Relaxed surfaces of LaCoNi4 (Cmmm)

Miller indices refer to the conventional cell with roughly a = 5.0 Å, b = 8.5 Å, c = 4.0 Å. A slab's termination, or an adsorbate's site, needn't be the most stable one. Unless it was free, the lattice is the bulk crystal's, which may come from another functional.

A (010) slab (2 Co, 2 La and 8 Ni atoms, net moment 7 μB), relaxed in r2SCAN with the first 5 atoms held:
12
Lattice="3.9579 0 0 0 5.1254 0 0 0 22.7155" pbc="T T F"
La 0 0 10.689
Co 1.979 2.563 10.689
Ni 0 2.563 12.026
Ni 1.979 1.281 12.792
Ni 1.979 3.844 12.792
Ni 0 0 8.134
Ni 1.979 1.253 8.674
Ni 1.979 3.872 8.674
Ni 0 2.563 8.905
Ni 0 0 13.541
Co 1.979 0 14.775
La 0 2.563 14.8

A (010) slab (2 Co, 2 La and 8 Ni atoms, net moment 7.1 μB), relaxed in r2SCAN with the first 6 atoms held:
12
Lattice="3.9579 0 0 0 5.1254 0 0 0 22.7155" pbc="T T F"
Ni 0 0 6.884
Ni 1.979 1.253 7.424
Ni 1.979 3.872 7.424
Ni 0 2.563 7.655
La 0 0 9.439
Co 1.979 2.563 9.439
Ni 0 2.563 10.954
Ni 1.979 1.324 11.59
Ni 1.979 3.801 11.59
Ni 0 0 12.311
Co 1.979 0 13.536
La 0 2.563 13.654

A (010) slab (2 Co, 2 La and 8 Ni atoms, net moment 7 μB), relaxed in r2SCAN with the first 6 atoms held:
12
Lattice="3.9579 0 0 0 5.1254 0 0 0 22.7155" pbc="T T F"
Co 1.979 0 6.69
La 0 2.563 6.666
Ni 0 0 7.924
Ni 1.979 1.281 8.673
Ni 1.979 3.844 8.673
Ni 0 2.563 9.439
La 0 0 10.789
Co 1.979 2.563 10.874
Ni 0 2.563 12.614
Ni 1.979 1.245 12.852
Ni 1.979 3.88 12.852
Ni 0 0 13.356

A (010) slab with C added as an adsorbate (1 C, 4 Co, 4 La and 16 Ni atoms, net moment 12.3 μB), relaxed in r2SCAN with the first 12 atoms held:
25
Lattice="3.9579 5.1254 0 -3.9579 5.1254 0 0 0 22.7155" pbc="T T F"
La 0 2.563 6.666
Co -1.979 5.125 6.69
Co 1.979 5.125 6.69
La 0 7.688 6.666
Ni 0 0 7.924
Ni 0 5.125 7.924
Ni -1.979 3.844 8.673
Ni 1.979 3.844 8.673
Ni -1.979 6.407 8.673
Ni 1.979 6.407 8.673
Ni 0 2.563 9.439
Ni 0 7.688 9.439
La 0 5.152 10.738
Co -1.942 7.683 10.848
Co 1.942 7.683 10.848
La 0 10.222 10.859
Ni 0 2.736 12.439
Ni 0 7.505 12.593
Ni -1.993 3.784 12.866
Ni 1.993 3.784 12.866
Ni -2.119 6.34 13.004
Ni 2.119 6.34 13.004
C 0 1.207 13.335
Ni 0 5.131 13.292
Ni 0 9.763 13.692

A (010) slab (4 Co, 4 La and 16 Ni atoms, net moment 14.2 μB), relaxed in r2SCAN with the first 12 atoms held:
24
Lattice="3.9579 5.1254 0 -3.9579 5.1254 0 0 0 22.7155" pbc="T T F"
La 0 2.563 6.666
Co -1.979 5.125 6.69
Co 1.979 5.125 6.69
La 0 7.688 6.666
Ni 0 0 7.924
Ni 0 5.125 7.924
Ni -1.979 3.844 8.673
Ni 1.979 3.844 8.673
Ni -1.979 6.407 8.673
Ni 1.979 6.407 8.673
Ni 0 2.563 9.439
Ni 0 7.688 9.439
La 0 0.008 10.791
La 0 5.117 10.79
Co -1.966 7.687 10.867
Co 1.966 7.687 10.867
Ni 0 2.563 12.611
Ni 0 7.687 12.624
Ni -1.978 3.876 12.851
Ni 1.978 3.876 12.851
Ni -1.981 6.371 12.851
Ni 1.981 6.371 12.851
Ni 0 5.122 13.354
Ni 0 10.242 13.358
